Relaxed structures from a DFT study of an O vacancy near the interface of amorphous HfO2 on amorphous InGaZn4O7

They can include metastable forms and reference structures, such as a clean host or a free molecule. Learned potentials proposed many of the starting structures, and made any amorphous part.

A periodic cell (Ga11Hf40In11O156Zn44, charge +1, net moment 1 μB), relaxed in r2SCAN:
262
Lattice="11 0 0 0 11 0 0 0 26.5684" pbc="T T T"
O 4.416 8.592 0.088
O 0.003 7.141 0.5
O 2.981 6.435 0.596
O 9.731 9.505 0.729
In 1.448 2.511 0.851
O 6.81 8.94 0.883
Zn 7.382 7.075 1.079
O 1.917 9.986 1.137
Zn 0.084 10.804 1.195
O 6.195 5.541 1.278
Zn 5.914 1.769 1.39
Zn 2.932 8.347 1.444
O 1.305 4.471 1.465
O 5.231 10.935 1.534
In 7.996 10.489 1.595
Zn 4.447 5.978 1.959
Zn 3.377 0.066 2.11
O 10.856 1.566 2.059
Zn 10.18 7.873 2.142
O 7.803 1.425 2.306
O 2.619 1.824 2.443
O 5.366 3.251 2.468
Zn 5.588 9.085 2.524
O 8.9 4.121 2.644
Zn 6.918 4.341 2.677
O 8.445 7.247 2.733
Ga 9.281 2.36 2.809
O 4.24 7.783 2.831
Zn 1.477 5.172 3.225
O 3.463 5.404 3.575
O 0.12 6.52 3.594
O 7.065 9.933 3.563
Zn 0.993 1.847 3.742
In 3.754 3.2 3.713
O 10.298 9.202 3.81
O 3.979 10.573 3.959
In 9.042 5.71 4.098
Zn 5.791 0.235 4.34
O 1.737 3.526 4.416
O 9.962 1.886 4.528
O 2.2 8.362 4.488
Zn 8.245 8.736 4.508
O 7.087 4.878 4.582
Ga 3.603 7.012 4.613
Ga 0.413 7.969 4.715
Zn 10.168 10.944 4.71
O 5.06 2.06 4.981
O 1.27 0.289 5.079
Ga 2.748 10.024 5.147
Zn 6.4 3.358 5.473
O 8.3 7.192 5.637
O 5.081 7.389 5.642
O 10.079 4.971 5.83
Zn 1.075 4.693 5.905
Zn 9.583 3.085 6.118
Zn 6.539 6.14 6.071
O 8.901 10.344 6.055
O 2.426 6.113 6.198
O 6.022 10.848 6.341
O 0.117 7.948 6.524
Ga 1.192 1.356 6.635
Zn 4.697 1.323 6.736
O 7.79 2.411 6.712
Zn 5.391 8.981 6.69
O 5.367 4.5 6.85
Ga 7.713 0.491 6.892
O 0.489 3.014 6.919
O 3.304 9.459 6.85
In 9.495 6.573 7.3
Zn 10.243 9.575 7.346
O 2.872 1.107 7.354
Zn 3.727 5.296 7.454
Zn 2.019 7.686 7.509
O 0.066 0.344 7.694
O 7.658 5.518 7.924
O 6.374 8.335 8.292
In 6.607 3.646 8.393
Ga 2.697 10.46 8.437
O 5.237 2.018 8.49
O 7.73 0.269 8.712
Zn 0.665 3.888 8.717
O 10.698 5.566 8.728
O 9.424 8.395 8.715
O 2.629 4.154 8.849
O 3.489 6.904 8.809
O 1.456 9.114 8.799
Zn 3.336 2.367 9.193
Ga 0.267 0.937 9.441
Zn 4.66 8.352 9.369
Zn 5.802 0.521 9.554
In 6.766 6.447 9.558
O 4.237 10.251 9.551
O 2.079 0.782 9.797
In 7.727 9.341 9.755
O 10.758 2.613 9.876
O 5.356 4.905 10.001
In 10.936 8.934 10.266
Zn 8.294 1.381 10.399
O 7.388 3.137 10.4
In 3.298 5.504 10.412
O 10.136 10.886 10.387
Ga 10.299 5.902 10.464
O 6.087 8.005 10.797
O 8.442 6.125 10.871
O 6.944 0.001 11.076
O 4.045 2.148 11.055
O 0.558 7.117 11.053
Zn 5.584 3.375 11.335
In 3.398 0.03 11.481
O 8.939 8.867 11.48
Zn 8.425 4.28 11.645
Zn 10.816 2.644 11.836
O 10.43 4.572 11.766
O 1.654 9.839 11.901
O 2.282 4.619 12.085
O 3.737 6.901 12.076
Zn 2.103 7.98 12.08
Zn 9.359 10.641 12.209
O 9.108 1.638 12.278
Zn 2.754 2.697 12.464
Zn 8.274 7.385 12.519
Ga 5.199 7.985 12.464
O 4.727 9.758 12.55
Zn 6.38 10.805 12.92
O 5.163 4.048 13.137
Zn 0.6 5.536 13.054
O 1.009 1.831 13.16
O 6.496 7.081 13.437
O 3.755 0.982 13.463
Zn 3.542 5.215 13.531
Zn 1.047 10.841 13.542
O 8.193 4.152 13.589
O 1.38 7.275 13.725
O 6.559 1.636 13.766
Ga 8.28 2.31 13.83
O 9.531 6.72 13.868
O 10.205 10.051 13.851
Zn 6.472 5.111 14.028
Zn 10.707 8.195 14.292
O 7.149 9.641 14.302
O 2.997 3.263 14.448
Zn 4.059 10.37 14.639
Hf 4.851 2.288 14.672
O 10.998 4.386 14.684
O 4.47 8.407 14.817
O 2.074 10.018 15.018
Hf 1.164 2.822 15.081
O 9.293 1.555 15.164
Hf 9.288 5.33 15.338
O 3.146 5.936 15.316
Hf 2.53 7.869 15.377
Hf 8.739 10.395 15.365
Hf 6.483 7.923 15.521
O 7.275 5.978 15.635
O 5.23 3.879 15.952
O 4.786 0.78 16.061
O 0.606 7.938 16.117
O 8.453 8.413 16.116
O 0.83 1.314 16.292
O 8.241 3.829 16.253
O 7.555 0.485 16.597
O 10.274 10.06 16.589
O 1.963 3.554 16.854
Hf 3.529 4.823 16.97
O 5.305 6.556 17.005
Hf 1.298 10.398 17.011
O 9.798 6.073 17.15
O 5.872 9.106 17.081
Hf 8.782 2.108 17.201
O 2.836 8.809 17.223
Hf 6.644 4.739 17.378
Hf 10.072 8.09 17.417
Hf 5.843 0.081 17.704
O 10.281 3.54 18.062
Hf 4.423 7.945 18.204
O 7.257 2.842 18.308
O 2.973 6.222 18.319
O 2.047 0.609 18.415
O 10.111 1.041 18.354
Hf 0.975 2.3 18.375
O 4.901 4.269 18.446
O 0.308 9.402 18.649
O 7.684 5.854 18.783
O 8.75 8.667 18.92
O 4.631 9.9 18.998
O 7.441 0.222 19.067
O 5.099 1.485 19.231
Hf 9.587 5.123 19.172
O 2.267 3.737 19.333
O 0.32 6.842 19.369
Hf 9.344 10.609 19.57
O 5.613 7.42 19.823
Hf 4.181 3.224 20.014
Hf 1.863 5.639 20.052
Hf 7.165 1.967 20.3
Hf 7.649 7.649 20.251
O 8.612 3.642 20.357
Hf 1.096 8.739 20.357
O 0.547 2.033 20.463
O 2.789 7.546 20.57
Hf 4.319 10.95 20.62
O 10.909 4.663 20.748
O 8.93 1.09 20.883
O 9.026 6.441 20.94
O 2.391 10.21 21.036
O 10.905 10.356 21.046
O 5.873 3.411 21.09
O 3.341 1.688 21.179
O 3.556 4.956 21.232
O 8.363 9.509 21.306
O 6.12 0.507 21.456
Hf 9.949 2.73 21.528
Hf 4.686 7.353 21.672
Hf 1.55 0.91 21.812
O 4.752 9.401 21.907
O 6.743 7.951 22.142
O 0.146 8.071 22.087
O 1.385 5.85 22.341
Hf 10.212 5.81 22.444
O 5.759 5.878 22.638
O 7.824 2.527 22.668
Hf 6.605 10.004 22.703
Hf 9.841 9.939 22.779
O 1.754 2.967 22.942
Hf 6.508 4.055 22.947
O 10.779 1.11 22.952
Hf 2.876 4.529 23.112
O 10.315 3.886 23.197
O 3.536 7.307 23.347
O 8.306 5.471 23.413
O 4.598 3.457 23.614
Hf 1.478 7.556 23.566
O 8.274 10.895 23.597
O 2.303 0.516 23.8
O 8.875 8.313 23.784
Hf 7.142 7.061 24.066
O 5.706 0.544 24.224
O 0.15 9.466 24.408
Hf 0.43 2.362 24.532
O 10.926 6.621 24.485
O 6.099 8.863 24.493
Hf 7.688 1.519 24.656
Hf 4.06 1.823 24.816
O 2.425 5.651 24.794
Zn 9.129 4.152 24.897
O 7.177 3.595 24.953
O 9.479 2.087 25.137
O 5.654 6.099 25.226
O 2.234 8.39 25.247
Hf 3.958 7.116 25.44
Hf 1.924 10.387 25.449
O 2.35 2.773 25.52
Hf 9.867 8.123 25.604
O 10.99 4.061 25.74
O 3.745 0.094 25.915
O 8.268 6.979 25.879
O 0.689 0.866 26.107
Hf 5.616 10.148 26.069
O 7.29 0.391 26.324
O 5.124 2.564 26.289
Zn 5.924 4.377 26.271
Hf 1.099 5.616 26.407

A periodic cell (Ga11Hf40In11O156Zn44, charge +2), relaxed in r2SCAN:
262
Lattice="11 0 0 0 11 0 0 0 26.5684" pbc="T T T"
O 4.507 8.612 0.147
O 10.95 7.065 0.542
In 2.484 2.673 0.584
O 3.007 6.48 0.604
O 6.982 9.115 0.859
Zn 0.123 0.05 1.135
Zn 7.383 7.155 1.066
O 1.907 10.034 1.228
Zn 5.682 1.811 1.313
O 1.526 4.375 1.312
O 6.203 5.59 1.27
Zn 2.903 8.379 1.391
O 5.123 10.938 1.561
In 7.835 10.769 1.776
Zn 4.442 6.013 1.943
Zn 3.288 0.01 2.245
Zn 10.282 7.628 2.221
O 9.732 0.6 2.302
O 5.123 3.382 2.297
O 2.488 1.818 2.509
Zn 5.576 9.101 2.499
Zn 6.8 4.32 2.647
O 8.793 3.983 2.653
O 8.472 7.161 2.724
O 4.229 7.825 2.82
O 7.228 1.513 2.937
Ga 8.941 2.228 3.05
Zn 1.534 5.126 3.076
O 3.476 5.454 3.589
O 0.171 6.39 3.632
O 7.041 9.833 3.582
Zn 0.985 1.958 3.772
In 3.737 3.269 3.795
O 10.322 9.02 3.762
O 4.031 10.649 4.038
In 9.004 5.603 4.104
Zn 5.899 0.395 4.235
O 1.742 3.61 4.426
Zn 8.269 8.608 4.378
Zn 10.189 10.885 4.425
O 10.119 1.972 4.49
O 7.015 4.879 4.538
O 2.217 8.381 4.506
Ga 3.636 7.069 4.581
Ga 0.459 7.884 4.733
O 1.267 0.288 5.039
O 5.024 2.169 5.007
Ga 2.768 10.05 5.164
Zn 6.426 3.375 5.519
O 8.298 7.145 5.619
O 5.092 7.422 5.639
O 10.066 4.96 5.843
Zn 1.065 4.747 5.902
O 8.991 10.445 5.929
Zn 6.528 6.16 6.067
Zn 9.644 3.073 6.176
O 2.416 6.135 6.231
O 6.072 10.904 6.263
O 0.115 7.934 6.524
Ga 1.182 1.327 6.614
Zn 5.44 9.04 6.639
Zn 4.702 1.294 6.704
O 7.841 2.426 6.663
Ga 7.768 0.5 6.831
O 0.529 3.009 6.913
O 5.386 4.548 6.868
O 3.341 9.472 6.853
O 2.876 1.103 7.319
In 9.493 6.581 7.3
Zn 10.222 9.6 7.254
Zn 3.731 5.323 7.462
Zn 2.039 7.69 7.524
O 0.084 0.33 7.696
O 7.667 5.527 7.944
O 6.389 8.367 8.264
O 5.253 2.029 8.449
In 6.586 3.68 8.425
Ga 2.72 10.47 8.427
O 7.761 0.279 8.656
Zn 0.698 3.89 8.717
O 10.706 5.558 8.708
O 9.427 8.427 8.658
O 3.525 6.904 8.822
O 1.496 9.114 8.793
O 2.656 4.163 8.855
Zn 3.358 2.371 9.182
Ga 0.292 0.938 9.434
Zn 4.681 8.372 9.351
Zn 5.827 0.545 9.525
O 4.265 10.272 9.53
In 6.784 6.471 9.568
In 7.739 9.362 9.726
O 2.106 0.795 9.778
O 10.773 2.613 9.858
O 5.392 4.904 10.008
In 10.942 8.939 10.219
Zn 8.332 1.372 10.376
O 7.406 3.124 10.382
In 3.333 5.508 10.428
O 10.151 10.891 10.371
Ga 10.323 5.899 10.451
O 6.098 8.019 10.782
O 8.467 6.123 10.853
O 6.963 0.008 11.034
O 4.08 2.144 11.033
O 0.573 7.131 11.007
Zn 5.613 3.361 11.356
O 8.956 8.868 11.438
In 3.423 0.028 11.471
Zn 8.447 4.278 11.625
O 10.456 4.566 11.742
Zn 10.828 2.636 11.828
O 1.676 9.84 11.872
O 2.311 4.609 12.073
O 3.751 6.911 12.056
Zn 2.107 7.98 12.06
Zn 9.397 10.629 12.204
O 9.12 1.626 12.258
Zn 2.773 2.68 12.451
Zn 8.304 7.398 12.504
Ga 5.21 7.987 12.476
O 4.763 9.768 12.524
Zn 6.414 10.804 12.897
O 1.023 1.816 13.133
O 5.172 4.048 13.138
Zn 0.604 5.518 13.057
O 3.761 0.976 13.443
O 6.533 7.077 13.404
Zn 1.07 10.827 13.529
O 8.198 4.135 13.555
Zn 3.532 5.182 13.566
O 6.559 1.635 13.737
O 1.403 7.245 13.696
Ga 8.285 2.295 13.815
O 9.556 6.702 13.84
O 10.23 10.028 13.838
Zn 6.488 5.118 13.997
Zn 10.731 8.172 14.293
O 7.19 9.632 14.273
O 3.002 3.245 14.422
Zn 4.079 10.354 14.617
Hf 4.856 2.284 14.674
O 10.996 4.356 14.658
O 4.502 8.376 14.754
O 2.099 9.993 14.991
O 9.297 1.533 15.142
Hf 1.173 2.803 15.069
Hf 9.288 5.311 15.313
O 3.155 5.908 15.349
Hf 2.558 7.841 15.353
Hf 8.769 10.37 15.369
Hf 6.514 7.915 15.506
O 7.276 5.963 15.608
O 4.796 0.757 16.038
O 5.209 3.854 15.974
O 0.635 7.893 16.094
O 8.472 8.392 16.114
O 8.23 3.809 16.219
O 0.838 1.289 16.273
O 7.576 0.455 16.602
O 10.313 10.017 16.576
O 1.963 3.536 16.835
Hf 3.519 4.812 17.037
O 5.327 6.538 17.01
Hf 1.331 10.367 16.992
O 9.795 6.042 17.112
O 5.886 9.096 17.057
Hf 8.79 2.103 17.177
O 2.879 8.781 17.181
Hf 6.644 4.724 17.37
Hf 10.12 8.045 17.422
Hf 5.844 0.069 17.694
O 10.28 3.515 18.044
Hf 4.451 7.929 18.195
O 10.1 1.007 18.325
O 7.261 2.819 18.288
O 2.064 0.589 18.394
Hf 0.98 2.272 18.35
O 3.005 6.233 18.378
O 4.917 4.256 18.478
O 0.382 9.338 18.612
O 7.703 5.844 18.763
O 8.798 8.645 18.94
O 4.635 9.888 18.98
O 7.424 0.203 19.079
O 5.095 1.477 19.24
Hf 9.616 5.121 19.152
O 2.28 3.726 19.304
O 0.288 6.746 19.281
Hf 9.325 10.613 19.557
O 5.617 7.414 19.845
Hf 4.174 3.221 20.055
Hf 1.85 5.594 20.11
Hf 7.657 7.626 20.25
Hf 7.174 1.968 20.277
O 8.636 3.606 20.349
O 0.528 1.978 20.409
Hf 1.101 8.72 20.354
Hf 4.321 10.945 20.608
O 2.76 7.503 20.663
O 10.927 4.656 20.757
O 8.92 1.083 20.911
O 8.984 6.381 20.953
O 2.392 10.189 21.048
O 10.896 10.334 21.007
O 5.911 3.421 21.081
O 3.34 1.66 21.227
O 3.526 4.866 21.292
O 8.329 9.524 21.306
O 6.114 0.54 21.485
Hf 9.988 2.741 21.529
Hf 4.685 7.341 21.695
Hf 1.502 0.893 21.808
O 0.116 7.899 21.948
O 4.809 9.401 21.857
O 6.765 7.917 22.17
O 1.421 5.812 22.376
Hf 10.236 5.85 22.44
O 1.544 2.937 22.732
O 5.694 5.879 22.709
Hf 6.636 9.992 22.672
Hf 9.832 9.999 22.74
O 7.832 2.56 22.775
O 10.721 1.102 22.973
Hf 6.446 4.044 22.958
O 10.253 3.912 23.201
Hf 2.767 4.385 23.196
O 3.601 7.594 23.407
O 4.579 3.342 23.521
O 8.28 5.492 23.498
Hf 1.559 7.631 23.494
O 8.257 10.893 23.66
O 2.24 0.634 23.848
O 8.947 8.353 23.756
O 0.524 9.49 23.874
Hf 7.145 7.095 24.11
O 5.714 0.599 24.285
O 10.997 6.67 24.439
Hf 0.391 2.465 24.541
O 6.14 8.936 24.515
Hf 3.953 1.633 24.568
Hf 7.716 1.567 24.661
O 2.484 5.761 24.75
Zn 9.061 4.208 24.9
O 7.006 3.552 25.035
O 2.369 3.115 25.055
O 9.479 2.122 25.237
O 5.652 6.156 25.266
Hf 3.965 7.201 25.439
O 2.125 8.361 25.39
Hf 9.969 8.091 25.511
Hf 1.67 10.349 25.489
O 10.937 4.202 25.655
O 3.66 10.992 25.811
O 8.287 7.092 25.907
Hf 5.592 10.211 26.088
O 1.01 1.24 26.3
Zn 5.778 4.402 26.28
Hf 1.125 5.635 26.336
O 10.591 9.821 26.293
O 4.54 2.606 26.361
O 7.098 0.749 26.541

A periodic cell (Ga11Hf40In11O156Zn44, charge +1, net moment 1 μB), relaxed in r2SCAN:
262
Lattice="11 0 0 0 11 0 0 0 26.5684" pbc="T T T"
O 4.489 8.533 0.081
Zn 10.017 0.651 0.18
O 0.011 7.246 0.507
O 9.619 9.738 0.498
O 2.967 6.442 0.584
In 1.432 2.538 0.85
O 6.792 8.932 0.938
O 2.056 9.917 1.033
Zn 7.378 7.068 1.076
O 6.16 5.549 1.25
Zn 5.856 1.778 1.386
Zn 2.989 8.32 1.45
O 1.287 4.506 1.463
O 5.216 10.93 1.55
In 7.936 10.464 1.7
O 10.656 1.732 1.826
Zn 4.411 5.926 1.971
Zn 3.324 0.027 2.092
Zn 10.223 7.917 2.171
O 7.716 1.44 2.338
O 5.252 3.28 2.431
O 2.529 1.782 2.456
O 8.791 4.178 2.628
Zn 5.553 9.071 2.559
Zn 6.815 4.356 2.689
O 8.464 7.288 2.701
Ga 9.198 2.425 2.764
O 4.244 7.736 2.858
Zn 1.44 5.167 3.237
Zn 0.883 1.827 3.645
O 3.421 5.383 3.594
O 0.093 6.514 3.603
O 7.023 9.922 3.621
In 3.677 3.167 3.722
O 10.261 9.171 3.832
O 3.95 10.56 3.948
In 8.987 5.74 4.085
Zn 5.746 0.25 4.341
O 9.952 1.881 4.444
O 1.661 3.498 4.395
O 2.178 8.348 4.494
O 7.024 4.903 4.581
Ga 3.577 6.994 4.625
Zn 8.24 8.767 4.574
Ga 0.396 7.95 4.734
Zn 10.162 10.935 4.672
O 5.024 2.066 4.974
O 1.236 0.287 5.056
Ga 2.713 10.021 5.137
Zn 6.363 3.369 5.474
O 8.267 7.19 5.648
O 5.038 7.379 5.675
O 10.036 4.965 5.807
Zn 1.034 4.681 5.891
O 8.894 10.354 6.039
Zn 9.561 3.072 6.076
Zn 6.505 6.143 6.094
O 2.388 6.096 6.205
O 5.996 10.85 6.342
O 0.094 7.937 6.538
Ga 1.171 1.353 6.608
Zn 4.674 1.326 6.736
O 7.773 2.405 6.677
Zn 5.358 8.984 6.697
O 3.274 9.464 6.843
Ga 7.691 0.49 6.88
O 0.45 3.003 6.905
O 5.34 4.49 6.863
O 2.848 1.112 7.341
In 9.473 6.558 7.3
Zn 10.226 9.575 7.345
Zn 3.697 5.288 7.455
Zn 1.999 7.677 7.518
O 0.062 0.335 7.685
O 7.635 5.514 7.927
O 6.358 8.333 8.293
In 6.588 3.643 8.398
Ga 2.679 10.46 8.43
O 5.222 2.013 8.489
O 7.722 0.268 8.701
Zn 0.644 3.875 8.705
O 10.681 5.556 8.725
O 9.406 8.392 8.712
O 3.473 6.897 8.812
O 1.446 9.109 8.804
O 2.608 4.146 8.852
Zn 3.321 2.362 9.196
Ga 0.259 0.929 9.432
Zn 4.647 8.345 9.372
Zn 5.794 0.513 9.545
O 4.225 10.246 9.543
In 6.755 6.442 9.568
O 2.071 0.778 9.793
In 7.715 9.338 9.754
O 10.746 2.602 9.874
O 5.346 4.897 10.005
In 10.922 8.922 10.262
Zn 8.294 1.375 10.394
O 7.383 3.13 10.4
In 3.287 5.496 10.414
O 10.128 10.877 10.38
Ga 10.294 5.891 10.466
O 6.078 8.002 10.801
O 8.438 6.116 10.875
O 4.039 2.141 11.055
O 0.554 7.109 11.052
O 6.939 10.998 11.068
Zn 5.581 3.365 11.337
In 3.398 0.023 11.478
O 8.933 8.861 11.481
Zn 8.423 4.269 11.647
Zn 10.822 2.635 11.835
O 10.431 4.562 11.767
O 1.656 9.836 11.905
O 2.283 4.611 12.093
O 3.734 6.894 12.078
Zn 2.1 7.977 12.079
Zn 9.366 10.633 12.208
O 9.112 1.629 12.276
Zn 2.759 2.689 12.473
Zn 8.276 7.377 12.522
Ga 5.196 7.978 12.474
O 4.729 9.754 12.551
Zn 6.386 10.796 12.915
O 5.169 4.039 13.138
Zn 0.604 5.527 13.054
O 1.013 1.829 13.167
O 6.497 7.069 13.441
O 3.763 0.979 13.464
Zn 3.55 5.21 13.53
Zn 1.054 10.838 13.546
O 8.201 4.142 13.594
O 1.386 7.268 13.727
O 6.57 1.626 13.765
Ga 8.29 2.301 13.831
O 9.54 6.713 13.868
O 10.212 10.045 13.852
Zn 6.479 5.098 14.036
Zn 10.714 8.189 14.29
O 7.156 9.633 14.3
O 3.01 3.257 14.458
Zn 4.067 10.365 14.639
Hf 4.864 2.278 14.673
O 0.012 4.381 14.69
O 4.478 8.399 14.812
O 2.085 10.015 15.021
Hf 1.177 2.817 15.091
O 9.308 1.547 15.163
Hf 9.303 5.324 15.341
O 3.157 5.931 15.317
Hf 2.54 7.863 15.377
Hf 8.745 10.388 15.363
Hf 6.49 7.912 15.523
O 7.291 5.969 15.639
O 5.255 3.873 15.948
O 4.798 0.773 16.063
O 0.616 7.949 16.119
O 8.461 8.406 16.114
O 0.841 1.307 16.298
O 8.267 3.82 16.26
O 7.564 0.485 16.591
O 10.274 10.061 16.599
O 1.983 3.543 16.867
Hf 3.551 4.812 16.965
O 5.32 6.55 17.004
Hf 1.303 10.389 17.011
O 5.878 9.101 17.076
Hf 8.808 2.094 17.201
O 9.817 6.069 17.152
O 2.848 8.8 17.224
Hf 6.667 4.731 17.381
Hf 10.077 8.085 17.415
Hf 5.859 0.072 17.704
O 10.305 3.533 18.074
Hf 4.433 7.936 18.207
O 7.284 2.834 18.309
O 2.992 6.209 18.313
O 2.061 0.591 18.418
O 10.137 1.039 18.367
Hf 0.999 2.288 18.392
O 4.925 4.255 18.444
O 0.314 9.393 18.659
O 7.709 5.84 18.79
O 8.762 8.66 18.918
O 4.65 9.889 19.006
O 7.473 0.212 19.057
O 5.126 1.475 19.233
Hf 9.607 5.107 19.184
O 2.292 3.725 19.35
O 0.347 6.829 19.389
Hf 9.375 10.596 19.578
O 5.652 7.418 19.807
Hf 4.211 3.22 20.021
Hf 1.893 5.632 20.052
Hf 7.193 1.954 20.287
Hf 7.68 7.641 20.255
O 8.623 3.631 20.375
Hf 1.125 8.738 20.362
O 0.588 2.026 20.484
O 2.829 7.559 20.543
Hf 4.35 10.934 20.633
O 10.917 4.638 20.765
O 8.954 1.084 20.886
O 9.059 6.436 20.949
O 5.906 3.381 21.105
O 2.421 10.205 21.063
O 10.944 10.366 21.059
O 3.382 1.677 21.189
O 3.616 4.983 21.197
O 8.416 9.505 21.31
O 6.158 0.483 21.444
Hf 9.979 2.712 21.535
Hf 4.73 7.351 21.651
Hf 1.601 0.906 21.839
O 4.762 9.388 21.945
O 6.775 7.969 22.136
O 0.177 8.083 22.096
O 1.402 5.851 22.312
Hf 10.239 5.795 22.448
O 5.853 5.869 22.557
O 7.869 2.511 22.705
Hf 6.646 10.005 22.714
Hf 9.884 9.937 22.789
Hf 6.566 4.061 22.942
O 10.826 1.148 22.965
O 1.852 3.069 22.953
Hf 2.991 4.643 23.112
O 10.336 3.853 23.23
O 3.568 7.063 23.292
O 8.357 5.471 23.423
O 4.666 3.491 23.624
Hf 1.496 7.53 23.566
O 8.317 10.9 23.604
O 2.332 0.628 23.838
O 8.905 8.326 23.774
Hf 7.182 7.065 24.058
O 5.766 0.546 24.201
Hf 0.558 2.43 24.478
O 10.948 6.642 24.499
O 6.14 8.861 24.495
O 0.184 9.483 24.455
Hf 7.656 1.514 24.651
Hf 4.043 1.831 24.772
O 2.382 5.669 24.826
Zn 9.169 4.16 24.933
O 7.273 3.597 24.975
O 2.438 8.467 25.058
O 5.679 6.059 25.159
O 9.517 1.923 25.285
Hf 3.984 7.081 25.437
O 2.417 2.851 25.545
Hf 9.848 8.215 25.629
Hf 1.96 10.366 25.579
O 10.987 4.058 25.745
O 3.808 0.102 25.876
O 8.269 7.009 25.878
O 0.792 0.967 26.039
Hf 5.642 10.131 26.088
O 5.188 2.542 26.24
O 7.315 0.385 26.348
Zn 5.945 4.361 26.251
Hf 1.066 5.654 26.418
